Relaxed structures from a DFT study of the hcp Ru(0001) / 7.3 O atoms per nm² / CsCl-type NiAl(110) junction

They can include metastable forms and reference structures, such as a clean host or a free molecule. Learned potentials proposed many of the starting structures, and made any amorphous part.

The stack (Al39Ni39O6Ru65), relaxed in r2SCAN under constraints:
149
Lattice="7.0849 0 0 2.4468 11.5407 0 0 0 35" pbc="T T F"
Ru 3.029 0.592 6.5
Ru 0.493 1.479 6.5
Ru 5.041 2.367 6.5
Ru 2.504 3.255 6.5
Ru 7.052 4.143 6.5
Ru 4.515 5.03 6.5
Ru 1.979 5.918 6.5
Ru 6.527 6.806 6.5
Ru 3.99 7.694 6.5
Ru 8.538 8.581 6.5
Ru 6.001 9.469 6.5
Ru 3.465 10.357 6.5
Ru 8.013 11.245 6.5
Ru 0.003 0 8.635
Ru 4.551 0.888 8.635
Ru 2.014 1.776 8.635
Ru 6.562 2.663 8.635
Ru 4.026 3.551 8.635
Ru 1.489 4.439 8.635
Ru 6.037 5.327 8.635
Ru 3.5 6.214 8.635
Ru 8.048 7.102 8.635
Ru 5.512 7.99 8.635
Ru 2.975 8.878 8.635
Ru 7.523 9.765 8.635
Ru 4.986 10.653 8.635
Ru 3.027 0.591 10.777
Ru 0.487 1.481 10.778
Ru 5.036 2.365 10.766
Ru 2.501 3.255 10.776
Ru 7.05 4.14 10.763
Ru 4.515 5.026 10.774
Ru 1.979 5.916 10.767
Ru 6.517 6.806 10.77
Ru 3.991 7.698 10.772
Ru 8.53 8.582 10.773
Ru 5.997 9.477 10.785
Ru 3.458 10.361 10.774
Ru 8.006 11.25 10.789
Ru 7.08 0.003 12.917
Ru 4.536 0.889 12.935
Ru 2.002 1.792 12.904
Ru 6.558 2.659 12.93
Ru 4.011 3.549 12.907
Ru 1.492 4.419 12.901
Ru 6.033 5.321 12.903
Ru 3.504 6.213 12.912
Ru 8.04 7.099 12.886
Ru 5.506 7.99 12.912
Ru 2.967 8.883 12.886
Ru 7.518 9.767 12.93
Ru 4.964 10.655 12.922
Ru 2.982 0.596 15.016
Ru 0.477 1.475 15.046
Ru 5.022 2.39 15.013
Ru 2.5 3.249 15.043
Ru 7.063 4.142 15.006
Ru 4.515 5.017 15.005
Ru 1.963 5.922 14.972
Ru 6.53 6.789 15.005
Ru 3.986 7.697 14.998
Ru 8.544 8.55 14.984
Ru 5.978 9.481 15.042
Ru 3.412 10.347 15.005
Ru 8.021 11.247 15.031
Ni 6.136 5.187 17.046
Ni 8.076 6.967 16.977
Ni 7.064 0.21 17.129
Al 4.332 1.166 17.121
Ni 1.521 4.439 17.097
Al 3.43 6.197 17.093
Ni 1.919 1.841 17.164
Al 6.588 2.772 17.229
Ni 3.982 3.637 17.151
Al 5.354 8.089 17.175
Al 7.642 9.654 17.166
Al 4.793 10.853 17.252
O 6.572 11.021 18.013
O 6.944 8.206 18.117
O 4.435 9.326 18.122
O 5.044 6.518 18.178
O 2.567 7.375 18.211
O 8.874 10.149 18.437
Al 2.441 3.315 19.122
Al 2.992 8.912 19.059
Ni 7.394 1.592 19.221
Ni 4.982 2.43 19.214
Ni 7.157 4.225 19.239
Al 4.791 4.921 19.188
Al 6.942 6.696 19.187
Ni 2.701 0.966 19.34
Ni 2.18 5.766 19.292
Al 7.843 11.48 19.289
Al 3.757 11.513 21.079
Al 6.107 3.288 21.206
Ni 3.684 4.206 21.195
Al 3.645 6.655 21.205
Ni 6.054 0.839 21.33
Al 3.748 1.726 21.275
Ni 1.38 2.458 21.261
Al 1.299 4.922 21.284
Ni 6.035 5.822 21.251
Ni 8.348 7.41 21.278
Al 6.014 8.341 21.274
Ni 6.179 10.81 21.303
Ni 3.647 9.069 21.37
Al 8.448 9.863 21.371
Al 4.857 0.025 23.305
Ni 2.501 0.846 23.262
Al 7.258 1.674 23.274
Ni 4.912 2.494 23.28
Al 2.523 3.318 23.262
Ni 7.214 4.15 23.282
Al 4.866 4.96 23.256
Ni 2.508 5.788 23.278
Al 7.229 6.61 23.284
Ni 4.862 7.435 23.262
Al 2.512 8.243 23.307
Ni 7.246 9.073 23.316
Al 4.921 9.931 23.264
Ni 2.599 10.751 23.275
Al 1.311 0.007 25.292
Ni 6.041 0.831 25.292
Al 3.685 1.656 25.292
Ni 1.33 2.48 25.292
Al 6.059 3.304 25.292
Ni 3.703 4.129 25.292
Al 1.348 4.953 25.292
Ni 6.077 5.777 25.292
Al 3.722 6.602 25.292
Ni 8.451 7.426 25.292
Al 6.095 8.25 25.292
Ni 3.74 9.075 25.292
Al 8.469 9.899 25.292
Ni 6.114 10.723 25.292
Al 4.854 0.007 27.309
Ni 2.498 0.831 27.309
Al 7.228 1.656 27.309
Ni 4.872 2.48 27.309
Al 2.517 3.304 27.309
Ni 7.246 4.129 27.309
Al 4.89 4.953 27.309
Ni 2.535 5.777 27.309
Al 7.264 6.602 27.309
Ni 4.909 7.426 27.309
Al 2.553 8.25 27.309
Ni 7.282 9.075 27.309
Al 4.927 9.899 27.309
Ni 2.571 10.723 27.309

The stack (Al40Ni40O6Ru66), relaxed in r2SCAN under constraints:
152
Lattice="7.0849 0 0 2.4468 11.5407 0 0 0 35" pbc="T T F"
Ru 3.029 0.592 6.5
Ru 0.493 1.479 6.5
Ru 5.041 2.367 6.5
Ru 2.504 3.255 6.5
Ru 7.052 4.143 6.5
Ru 4.515 5.03 6.5
Ru 1.979 5.918 6.5
Ru 6.527 6.806 6.5
Ru 3.99 7.694 6.5
Ru 8.538 8.581 6.5
Ru 6.001 9.469 6.5
Ru 3.465 10.357 6.5
Ru 8.013 11.245 6.5
Ru 0.003 0 8.635
Ru 4.551 0.888 8.635
Ru 2.014 1.776 8.635
Ru 6.562 2.663 8.635
Ru 4.026 3.551 8.635
Ru 1.489 4.439 8.635
Ru 6.037 5.327 8.635
Ru 3.5 6.214 8.635
Ru 8.048 7.102 8.635
Ru 5.512 7.99 8.635
Ru 2.975 8.878 8.635
Ru 7.523 9.765 8.635
Ru 4.986 10.653 8.635
Ru 3.024 0.588 10.762
Ru 0.484 1.486 10.767
Ru 5.035 2.382 10.758
Ru 2.498 3.269 10.774
Ru 7.051 4.156 10.783
Ru 4.511 5.042 10.775
Ru 1.976 5.923 10.785
Ru 6.527 6.81 10.785
Ru 3.993 7.694 10.785
Ru 8.539 8.571 10.764
Ru 6.007 9.453 10.779
Ru 3.466 10.347 10.753
Ru 8.009 11.235 10.763
Ru 4.564 0.891 12.865
Ru 1.998 1.777 12.889
Ru 6.557 2.695 12.91
Ru 4.026 3.576 12.916
Ru 1.461 4.465 12.941
Ru 6.034 5.335 12.924
Ru 3.49 6.232 12.945
Ru 2.979 8.861 12.911
Ru 7.518 9.752 12.897
Ru 4.981 10.618 12.886
Ru 2.458 11.523 12.866
Ru 8.04 7.107 12.956
Ru 5.504 7.978 12.954
Ru 3.069 0.574 14.894
Ru 5.023 2.362 14.938
Ru 2.492 3.27 14.949
Ru 0.417 1.458 14.957
Ru 4.52 5.054 15.043
Ru 8.556 8.606 15.03
Ru 3.457 10.358 14.988
Ru 8.01 11.229 14.977
Ru 7.03 4.142 15.111
Ru 1.965 5.941 15.068
Ru 6.527 6.791 15.088
Ru 3.967 7.705 15.104
Ru 6.027 9.477 15.054
Al 1.926 1.556 16.854
Al 4.599 0.549 17.139
Ni 9.476 11.356 17.08
O 2.441 3.241 17.216
Ni 3.396 6.317 17.206
Ru 5.5 7.946 17.247
Ni 2.954 8.846 17.227
Ni 7.605 9.734 17.233
Al 4.856 10.342 17.167
Al 6.621 2.786 17.312
Al 4.084 3.984 17.252
Ni 6.028 5.408 17.279
Al 8.045 7.324 17.315
Al 1.354 4.741 17.352
O 4.892 2.305 17.693
O 2.918 0.429 17.912
O 0.614 1.535 18.147
Ni 1.795 6.018 19.346
Al 3.953 7.483 19.277
Al 8.66 10.854 19.311
Al 1.746 0.792 19.411
Ni 6.594 4.275 19.438
Ni 4.218 5.066 19.447
Ni 6.475 6.732 19.368
Ni 8.72 8.49 19.432
Al 6.365 9.16 19.355
Al 4.684 2.531 19.54
Ni 3.887 9.92 19.484
O 5.313 0.836 19.703
O 2.94 2.101 19.676
Ni 1.877 3.687 19.699
Al 7.597 2.625 21.405
Al 5.404 5.866 21.402
Ni 3.023 6.723 21.444
Al 7.711 7.466 21.367
Ni 5.272 8.3 21.398
Al 5.347 10.735 21.445
Ni 0.669 0.087 21.482
Al 5.334 0.856 21.52
Al 3.056 4.323 21.54
Ni 7.767 5.079 21.468
Al 2.917 9.155 21.488
Ni 7.659 9.884 21.497
Ni 2.931 1.75 21.639
Ni 5.333 3.469 21.589
Ni 4.106 0.056 23.435
Ni 6.512 1.745 23.447
Al 1.757 0.912 23.511
Al 4.153 2.568 23.513
Ni 1.791 3.394 23.481
Al 6.561 4.237 23.501
Ni 4.217 5.059 23.52
Al 1.818 5.873 23.478
Ni 6.543 6.69 23.455
Al 4.167 7.512 23.468
Ni 1.78 8.319 23.476
Al 6.514 9.129 23.476
Ni 4.17 9.981 23.489
Al 8.914 10.793 23.472
Ni 0.579 0.091 25.494
Al 5.309 0.915 25.494
Ni 2.953 1.739 25.494
Al 0.597 2.564 25.494
Ni 5.327 3.388 25.494
Al 2.971 4.212 25.494
Ni 7.701 5.037 25.494
Al 5.345 5.861 25.494
Ni 2.989 6.685 25.494
Al 7.719 7.51 25.494
Ni 5.363 8.334 25.494
Al 3.008 9.158 25.494
Ni 7.737 9.983 25.494
Al 5.382 10.807 25.494
Ni 4.122 0.091 27.512
Al 1.766 0.915 27.512
Ni 6.495 1.739 27.512
Al 4.14 2.564 27.512
Ni 1.784 3.388 27.512
Al 6.514 4.212 27.512
Ni 4.158 5.037 27.512
Al 1.803 5.861 27.512
Ni 6.532 6.685 27.512
Al 4.176 7.51 27.512
Ni 1.821 8.334 27.512
Al 6.55 9.158 27.512
Ni 4.195 9.983 27.512
Al 8.924 10.807 27.512

The stack (Al40Ni40O6Ru65), relaxed in r2SCAN under constraints:
151
Lattice="7.0849 0 0 2.4468 11.5407 0 0 0 35" pbc="T T F"
Ru 3.029 0.592 6.5
Ru 0.493 1.479 6.5
Ru 5.041 2.367 6.5
Ru 2.504 3.255 6.5
Ru 7.052 4.143 6.5
Ru 4.515 5.03 6.5
Ru 1.979 5.918 6.5
Ru 6.527 6.806 6.5
Ru 3.99 7.694 6.5
Ru 8.538 8.581 6.5
Ru 6.001 9.469 6.5
Ru 3.465 10.357 6.5
Ru 8.013 11.245 6.5
Ru 0.003 0 8.635
Ru 4.551 0.888 8.635
Ru 2.014 1.776 8.635
Ru 6.562 2.663 8.635
Ru 4.026 3.551 8.635
Ru 1.489 4.439 8.635
Ru 6.037 5.327 8.635
Ru 3.5 6.214 8.635
Ru 8.048 7.102 8.635
Ru 5.512 7.99 8.635
Ru 2.975 8.878 8.635
Ru 7.523 9.765 8.635
Ru 4.986 10.653 8.635
Ru 3.019 0.596 10.775
Ru 0.491 1.485 10.782
Ru 5.044 2.373 10.776
Ru 2.507 3.252 10.766
Ru 7.053 4.138 10.774
Ru 4.519 5.024 10.77
Ru 1.972 5.919 10.768
Ru 6.519 6.812 10.768
Ru 3.989 7.697 10.769
Ru 8.533 8.592 10.769
Ru 5.992 9.478 10.766
Ru 3.459 10.368 10.79
Ru 8.009 11.25 10.775
Ru 7.074 0.02 12.938
Ru 4.541 0.914 12.897
Ru 2.007 1.778 12.935
Ru 6.554 2.668 12.938
Ru 4.034 3.529 12.912
Ru 1.486 4.427 12.895
Ru 6.043 5.321 12.919
Ru 3.499 6.207 12.878
Ru 8.036 7.098 12.903
Ru 5.505 8.023 12.92
Ru 2.971 8.875 12.911
Ru 7.493 9.776 12.92
Ru 4.982 10.654 12.942
Ru 8.497 8.615 14.941
Ru 3.027 0.62 15.01
Ru 2.537 3.269 15.028
Ru 7.083 4.146 15.03
Ru 4.526 5.015 14.971
Ru 1.972 5.9 14.987
Ru 6.495 6.85 14.98
Ru 3.993 7.641 14.967
Ru 3.414 10.369 15.04
Ru 7.959 11.28 14.98
Ru 0.498 1.511 15.078
Ru 5.049 2.337 15.081
Ru 5.972 9.481 15.087
Ni 3.446 5.987 16.942
Ni 7.905 9.926 16.993
Al 5.965 5.109 17.142
Al 8.136 6.862 17.113
Al 3.442 8.777 17.054
Ni 4.482 11.234 17.132
Al 6.814 0.315 17.237
Ni 4.385 0.73 17.21
Ni 6.598 2.769 17.24
Ni 4.093 3.429 17.171
Ni 1.599 4.424 17.207
Al 2.066 2.029 17.31
O 6.502 6.698 17.842
O 8.859 8.395 17.777
Al 6.03 10.002 18.41
O 4.36 8.849 18.636
O 4.198 6.104 18.759
Al 5.184 2.027 19.184
Al 5.403 7.319 19.192
Ni 0.672 1.353 19.298
Al 7.557 3.749 19.292
Al 2.621 5.456 19.282
Ni 3.051 0.505 19.406
Ni 2.839 3.082 19.413
Ni 5.197 4.371 19.425
Al 3.494 10.5 19.449
Ni 8.117 11.196 19.358
O 6.623 8.618 19.5
Al 8.397 8.668 19.489
O 1.752 6.953 19.785
Al 6.672 10.432 21.315
Al 6.603 0.557 21.399
Ni 4.233 1.327 21.416
Al 1.855 2.057 21.357
Ni 6.493 2.963 21.353
Al 6.544 5.39 21.375
Al 4.136 3.788 21.461
Ni 1.799 4.482 21.484
Ni 9.091 9.71 21.451
Ni 4.334 6.306 21.587
Al 1.898 7.038 21.566
Ni 6.445 7.853 21.6
Al 4.207 8.733 21.594
Ni 4.341 11.174 21.556
Ni 0.685 1.303 23.449
Al 5.386 2.136 23.44
Al 7.721 3.748 23.449
Ni 7.741 6.217 23.419
Al 7.807 8.747 23.421
Ni 7.857 11.209 23.437
Al 3.058 0.504 23.474
Ni 2.997 2.945 23.479
Ni 5.394 4.604 23.491
Al 3.031 5.402 23.462
Al 5.416 7.078 23.547
Ni 3.033 7.894 23.52
Ni 5.507 9.586 23.47
Al 3.107 10.392 23.51
Al 6.554 0.483 25.484
Ni 4.199 1.308 25.484
Al 1.843 2.132 25.484
Ni 6.572 2.956 25.484
Al 4.217 3.781 25.484
Ni 1.861 4.605 25.484
Al 6.591 5.43 25.484
Ni 4.235 6.254 25.484
Al 1.879 7.078 25.484
Ni 6.609 7.903 25.484
Al 4.253 8.727 25.484
Ni 8.983 9.551 25.484
Al 6.627 10.376 25.484
Ni 4.272 11.2 25.484
Al 3.012 0.483 27.501
Ni 0.656 1.308 27.501
Al 5.385 2.132 27.501
Ni 3.03 2.956 27.501
Al 7.759 3.781 27.501
Ni 5.404 4.605 27.501
Al 3.048 5.429 27.501
Ni 7.777 6.254 27.501
Al 5.422 7.078 27.501
Ni 3.066 7.903 27.501
Al 7.796 8.727 27.501
Ni 5.44 9.551 27.501
Al 3.085 10.376 27.501
Ni 7.814 11.2 27.501

The stack (Al39Ni39O6Ru65), relaxed in r2SCAN under constraints:
149
Lattice="7.0849 0 0 2.4468 11.5407 0 0 0 35" pbc="T T F"
Ru 3.029 0.592 6.5
Ru 0.493 1.479 6.5
Ru 5.041 2.367 6.5
Ru 2.504 3.255 6.5
Ru 7.052 4.143 6.5
Ru 4.515 5.03 6.5
Ru 1.979 5.918 6.5
Ru 6.527 6.806 6.5
Ru 3.99 7.694 6.5
Ru 8.538 8.581 6.5
Ru 6.001 9.469 6.5
Ru 3.465 10.357 6.5
Ru 8.013 11.245 6.5
Ru 0.003 0 8.635
Ru 4.551 0.888 8.635
Ru 2.014 1.776 8.635
Ru 6.562 2.663 8.635
Ru 4.026 3.551 8.635
Ru 1.489 4.439 8.635
Ru 6.037 5.327 8.635
Ru 3.5 6.214 8.635
Ru 8.048 7.102 8.635
Ru 5.512 7.99 8.635
Ru 2.975 8.878 8.635
Ru 7.523 9.765 8.635
Ru 4.986 10.653 8.635
Ru 3.025 0.596 10.779
Ru 0.492 1.477 10.775
Ru 5.042 2.367 10.771
Ru 2.506 3.253 10.762
Ru 7.054 4.138 10.775
Ru 4.519 5.026 10.77
Ru 1.97 5.921 10.759
Ru 6.53 6.808 10.764
Ru 3.984 7.696 10.769
Ru 8.532 8.591 10.779
Ru 5.997 9.477 10.772
Ru 3.453 10.364 10.791
Ru 8.009 11.242 10.78
Ru 7.063 0.005 12.948
Ru 4.55 0.902 12.914
Ru 2.016 1.774 12.93
Ru 6.553 2.661 12.905
Ru 4.04 3.528 12.903
Ru 1.499 4.44 12.906
Ru 6.046 5.332 12.92
Ru 3.495 6.208 12.881
Ru 8.041 7.099 12.919
Ru 5.512 8.002 12.887
Ru 2.963 8.876 12.933
Ru 7.495 9.77 12.949
Ru 4.978 10.654 12.905
Ru 3.033 0.6 15.006
Ru 0.487 1.51 15.029
Ru 2.54 3.278 15.007
Ru 7.102 4.131 15.003
Ru 4.524 5.02 14.984
Ru 1.963 5.912 14.962
Ru 6.525 6.846 14.964
Ru 4.016 7.634 14.966
Ru 8.477 8.57 15.009
Ru 5.929 9.467 15.04
Ru 3.45 10.387 15.024
Ru 7.958 11.249 15.039
Ru 5.065 2.354 15.066
Al 6.061 5.132 17.038
Ni 3.576 6.044 16.951
Al 3.258 8.746 17.001
Ni 1.667 4.404 17.099
Al 6.897 0.19 17.154
Ni 4.475 0.866 17.2
Al 2.115 1.951 17.192
Ni 6.678 2.734 17.216
Ni 4.156 3.546 17.176
Ni 4.658 11.068 17.151
O 8.546 8.667 17.265
Al 7.035 9.887 17.387
O 2.055 6.14 18.173
O 6.471 6.262 18.346
Al 7.884 7.449 18.443
O 6.433 8.635 18.499
O 3.795 8.605 18.703
Al 5.184 7.438 18.975
Al 5.381 2.024 19.149
Ni 3.222 0.261 19.249
Ni 0.818 1.143 19.2
Al 7.822 3.56 19.233
Al 3.15 5.16 19.225
Ni 3.037 2.77 19.306
Ni 5.478 4.38 19.343
Al 3.522 10.306 19.291
Ni 8.121 11.249 19.258
O 8.326 7.817 20.137
Al 6.67 10.276 21.047
Ni 4.432 6.15 21.121
Al 1.974 1.904 21.246
Ni 6.661 2.781 21.231
Ni 9.035 9.47 21.216
Al 6.695 0.339 21.283
Ni 4.352 1.18 21.277
Al 4.32 3.622 21.287
Ni 1.963 4.391 21.268
Al 6.704 5.244 21.286
Al 2.082 6.811 21.307
Ni 6.642 7.767 21.392
Al 4.359 8.575 21.411
Ni 4.384 11.019 21.35
Al 3.139 0.342 23.292
Ni 0.781 1.137 23.287
Al 5.499 1.977 23.284
Ni 3.124 2.813 23.279
Al 0.772 3.605 23.282
Ni 5.508 4.463 23.305
Al 3.182 5.26 23.278
Ni 7.898 6.085 23.265
Al 5.516 6.917 23.302
Ni 3.127 7.727 23.299
Al 7.906 8.576 23.299
Ni 5.6 9.426 23.288
Al 3.168 10.212 23.288
Ni 7.902 11.036 23.258
Al 6.659 0.329 25.3
Ni 4.304 1.153 25.3
Al 1.948 1.978 25.3
Ni 6.678 2.802 25.3
Al 4.322 3.626 25.3
Ni 1.967 4.451 25.3
Al 6.696 5.275 25.3
Ni 4.34 6.099 25.3
Al 1.985 6.924 25.3
Ni 6.714 7.748 25.3
Al 4.359 8.572 25.3
Ni 2.003 9.397 25.3
Al 6.732 10.221 25.3
Ni 4.377 11.045 25.3
Al 3.117 0.329 27.318
Ni 0.761 1.153 27.318
Al 5.491 1.978 27.318
Ni 3.135 2.802 27.318
Al 0.78 3.626 27.318
Ni 5.509 4.451 27.318
Al 3.154 5.275 27.318
Ni 7.883 6.099 27.318
Al 5.527 6.924 27.318
Ni 3.172 7.748 27.318
Al 7.901 8.572 27.318
Ni 5.546 9.397 27.318
Al 3.19 10.221 27.318
Ni 7.919 11.045 27.318

The stack (Al38Ni38O6Ru66), relaxed in r2SCAN under constraints:
148
Lattice="7.0849 0 0 2.4468 11.5407 0 0 0 35" pbc="T T F"
Ru 3.029 0.592 6.5
Ru 0.493 1.479 6.5
Ru 5.041 2.367 6.5
Ru 2.504 3.255 6.5
Ru 7.052 4.143 6.5
Ru 4.515 5.03 6.5
Ru 1.979 5.918 6.5
Ru 6.527 6.806 6.5
Ru 3.99 7.694 6.5
Ru 8.538 8.581 6.5
Ru 6.001 9.469 6.5
Ru 3.465 10.357 6.5
Ru 8.013 11.245 6.5
Ru 0.003 0 8.635
Ru 4.551 0.888 8.635
Ru 2.014 1.776 8.635
Ru 6.562 2.663 8.635
Ru 4.026 3.551 8.635
Ru 1.489 4.439 8.635
Ru 6.037 5.327 8.635
Ru 3.5 6.214 8.635
Ru 8.048 7.102 8.635
Ru 5.512 7.99 8.635
Ru 2.975 8.878 8.635
Ru 7.523 9.765 8.635
Ru 4.986 10.653 8.635
Ru 3.028 0.591 10.771
Ru 0.49 1.479 10.777
Ru 5.041 2.36 10.769
Ru 2.505 3.251 10.766
Ru 7.05 4.138 10.759
Ru 4.518 5.03 10.766
Ru 1.981 5.926 10.766
Ru 6.524 6.813 10.763
Ru 3.989 7.699 10.769
Ru 8.533 8.588 10.778
Ru 6.006 9.472 10.777
Ru 3.46 10.356 10.769
Ru 8.007 11.248 10.793
Ru 4.54 0.881 12.941
Ru 2.017 1.779 12.907
Ru 6.559 2.658 12.92
Ru 4.022 3.547 12.88
Ru 1.496 4.427 12.867
Ru 6.044 5.332 12.879
Ru 3.513 6.212 12.915
Ru 8.046 7.101 12.926
Ru 5.509 7.993 12.927
Ru 2.962 8.88 12.92
Ru 4.979 10.654 12.917
Ru 2.447 11.534 12.936
Ru 7.519 9.779 12.965
Ru 2.971 0.588 15.011
Ru 0.502 1.48 15.035
Ru 5.031 2.374 15.003
Ru 2.513 3.258 15.01
Ru 7.075 4.157 14.986
Ru 4.546 5.006 14.998
Ru 1.999 5.892 14.981
Ru 6.504 6.785 14.988
Ru 3.966 7.723 14.978
Ru 8.547 8.562 14.996
Ru 5.951 9.478 14.992
Ru 3.455 10.348 14.966
Ru 8.049 11.284 15.124
Ni 1.918 1.944 17.111
Ni 3.993 3.506 17.096
Ni 1.526 4.38 17.088
Al 4.233 1.102 17.159
Al 6.554 2.766 17.171
Ru 6.052 5.267 17.185
Al 3.532 5.862 17.171
Al 8.035 6.678 17.199
O 5.937 9.324 17.161
Al 7.566 10.047 17.197
O 3.833 7.671 17.263
Al 0.337 0.118 17.392
O 8.402 8.458 17.426
Al 5.564 7.614 17.72
O 3.586 10.186 18.054
Al 2.815 8.636 18.34
Al 5.305 10.195 18.704
Ni 5.034 0.025 19.09
Ni 4.968 2.505 19.147
Al 2.498 3.322 19.084
Ni 2.708 0.942 19.215
Ni 7.355 1.695 19.17
Ni 7.167 4.279 19.183
Ni 4.691 4.967 19.187
Ni 2.224 5.684 19.185
O 5.379 8.449 19.33
O 2.208 8.823 19.964
Al 8.365 10.051 20.882
Al 1.312 0.055 20.987
Al 3.738 6.457 20.985
Al 6.058 8.198 20.987
Ni 6.105 0.897 21.143
Al 3.789 1.659 21.131
Al 6.089 3.314 21.073
Ni 8.481 7.352 21.114
Ni 6.074 10.797 21.087
Ni 1.412 2.501 21.172
Ni 3.659 4.05 21.194
Al 1.308 4.942 21.195
Ni 6.079 5.733 21.15
Ni 3.704 9.017 21.303
Ni 7.301 9.103 22.944
Ni 4.886 7.416 23.02
Ni 2.546 10.727 23.029
Al 4.863 0.01 23.103
Ni 2.506 0.831 23.105
Al 7.254 1.646 23.122
Ni 4.913 2.482 23.134
Al 4.902 4.948 23.112
Ni 2.559 5.776 23.134
Al 7.262 6.613 23.087
Al 2.521 8.239 23.149
Al 4.948 9.905 23.087
Al 2.53 3.295 23.157
Ni 7.237 4.108 23.153
Ni 6.054 0.821 25.113
Al 3.698 1.645 25.113
Ni 1.343 2.469 25.113
Al 6.072 3.294 25.113
Ni 3.717 4.118 25.113
Al 1.361 4.942 25.113
Ni 6.09 5.767 25.113
Al 3.735 6.591 25.113
Ni 8.464 7.415 25.113
Al 6.109 8.24 25.113
Ni 3.753 9.064 25.113
Al 8.482 9.888 25.113
Ni 6.127 10.713 25.113
Al 3.771 11.537 25.113
Ni 2.511 0.821 27.13
Al 7.241 1.645 27.13
Ni 4.885 2.469 27.13
Al 2.53 3.294 27.13
Ni 7.259 4.118 27.13
Al 4.903 4.942 27.13
Ni 2.548 5.767 27.13
Al 7.277 6.591 27.13
Ni 4.922 7.415 27.13
Al 2.566 8.24 27.13
Ni 7.295 9.064 27.13
Al 4.94 9.888 27.13
Ni 2.584 10.713 27.13
Al 7.314 11.537 27.13

The stack (Al38Ni38O6Ru65), relaxed in r2SCAN under constraints:
147
Lattice="7.0849 0 0 2.4468 11.5407 0 0 0 35" pbc="T T F"
Ru 3.029 0.592 6.5
Ru 0.493 1.479 6.5
Ru 5.041 2.367 6.5
Ru 2.504 3.255 6.5
Ru 7.052 4.143 6.5
Ru 4.515 5.03 6.5
Ru 1.979 5.918 6.5
Ru 6.527 6.806 6.5
Ru 3.99 7.694 6.5
Ru 8.538 8.581 6.5
Ru 6.001 9.469 6.5
Ru 3.465 10.357 6.5
Ru 8.013 11.245 6.5
Ru 0.003 0 8.635
Ru 4.551 0.888 8.635
Ru 2.014 1.776 8.635
Ru 6.562 2.663 8.635
Ru 4.026 3.551 8.635
Ru 1.489 4.439 8.635
Ru 6.037 5.327 8.635
Ru 3.5 6.214 8.635
Ru 8.048 7.102 8.635
Ru 5.512 7.99 8.635
Ru 2.975 8.878 8.635
Ru 7.523 9.765 8.635
Ru 4.986 10.653 8.635
Ru 3.029 0.587 10.771
Ru 0.484 1.48 10.771
Ru 5.04 2.369 10.771
Ru 2.497 3.264 10.773
Ru 7.053 4.149 10.777
Ru 4.508 5.042 10.779
Ru 1.977 5.926 10.774
Ru 6.523 6.808 10.775
Ru 3.985 7.693 10.78
Ru 8.537 8.582 10.775
Ru 5.996 9.469 10.778
Ru 3.466 10.355 10.783
Ru 8.009 11.245 10.774
Ru 4.553 0.896 12.895
Ru 2.008 1.783 12.876
Ru 6.563 2.677 12.896
Ru 4.027 3.56 12.892
Ru 1.492 4.459 12.908
Ru 6.019 5.319 12.904
Ru 3.494 6.211 12.948
Ru 8.038 7.103 12.92
Ru 5.496 7.979 12.932
Ru 2.969 8.881 12.924
Ru 7.521 9.765 12.912
Ru 4.979 10.65 12.928
Ru 2.45 11.537 12.901
Ru 2.996 0.64 14.973
Ru 0.51 1.495 14.979
Ru 4.993 2.371 14.977
Ru 2.496 3.248 15.007
Ru 7.067 4.152 15.005
Ru 1.943 5.937 14.996
Ru 6.505 6.809 14.995
Ru 3.974 7.705 15.007
Ru 8.532 8.625 15.015
Ru 5.993 9.441 14.983
Ru 8.016 11.223 15.011
Ru 3.451 10.34 15.102
Ru 4.516 5.022 15.159
Ni 5.872 3.534 17.03
Ni 3.618 2.122 17.1
Ni 1.11 2.82 17.094
Al 6.351 11.177 17.085
Ni 1.521 0.375 17.156
Al 6.191 1.162 17.156
Al 7.193 7.813 17.214
Ni 8.949 10.221 17.155
Al 2.762 4.518 17.291
Al 4.862 6.199 17.395
Al 4.231 9.39 17.48
O 6.109 9.299 17.652
O 3.856 7.66 17.871
O 1.694 5.852 18.003
O 6.344 6.574 18.311
O 8.365 8.523 18.432
Al 7.291 5.043 18.705
O 3.983 5.055 18.668
Al 2.477 7.215 18.937
Al 4.619 3.314 19.027
Ni 0.061 0.038 19.13
Ni 4.716 0.806 19.095
Ni 2.337 2.005 19.094
Ni 6.965 2.655 19.096
Al 7.261 9.87 19.166
Ni 4.873 11.14 19.228
Al 3.671 5.163 20.793
Al 1.34 3.45 20.902
Al 5.999 6.818 20.923
Al 3.593 10.004 20.884
Al 5.988 1.75 21.035
Ni 6.086 4.302 21.017
Al 3.571 0.225 21.128
Ni 1.228 0.985 21.093
Ni 3.691 2.69 21.128
Ni 1.285 5.946 21.11
Ni 3.536 7.541 21.147
Ni 5.986 9.277 21.133
Ni 8.314 10.843 21.133
Al 8.323 8.385 21.177
Ni 7.185 2.653 23.034
Al 4.84 3.484 23.048
Ni 2.47 4.302 22.981
Al 7.175 5.105 23.048
Ni 4.801 5.927 22.978
Al 0.046 0.17 23.059
Ni 4.782 1.011 23.079
Al 2.419 1.826 23.066
Al 2.443 6.749 23.108
Ni 7.141 7.559 23.091
Al 4.806 8.399 23.055
Ni 2.487 9.253 23.059
Al 7.177 10.062 23.104
Ni 4.811 10.865 23.057
Al 3.589 0.163 25.068
Ni 1.233 0.987 25.068
Al 5.962 1.812 25.068
Ni 3.607 2.636 25.068
Al 1.251 3.46 25.068
Ni 5.981 4.285 25.068
Al 3.625 5.109 25.068
Ni 1.27 5.934 25.068
Al 5.999 6.758 25.068
Ni 3.643 7.582 25.068
Al 8.373 8.407 25.068
Ni 6.017 9.231 25.068
Al 3.662 10.055 25.068
Ni 8.391 10.88 25.068
Al 0.046 0.163 27.085
Ni 4.775 0.987 27.085
Al 2.42 1.812 27.085
Ni 7.149 2.636 27.085
Al 4.794 3.46 27.085
Ni 2.438 4.285 27.085
Al 7.168 5.109 27.085
Ni 4.812 5.934 27.085
Al 2.456 6.758 27.085
Ni 7.186 7.582 27.085
Al 4.83 8.407 27.085
Ni 2.475 9.231 27.085
Al 7.204 10.055 27.085
Ni 4.849 10.88 27.085
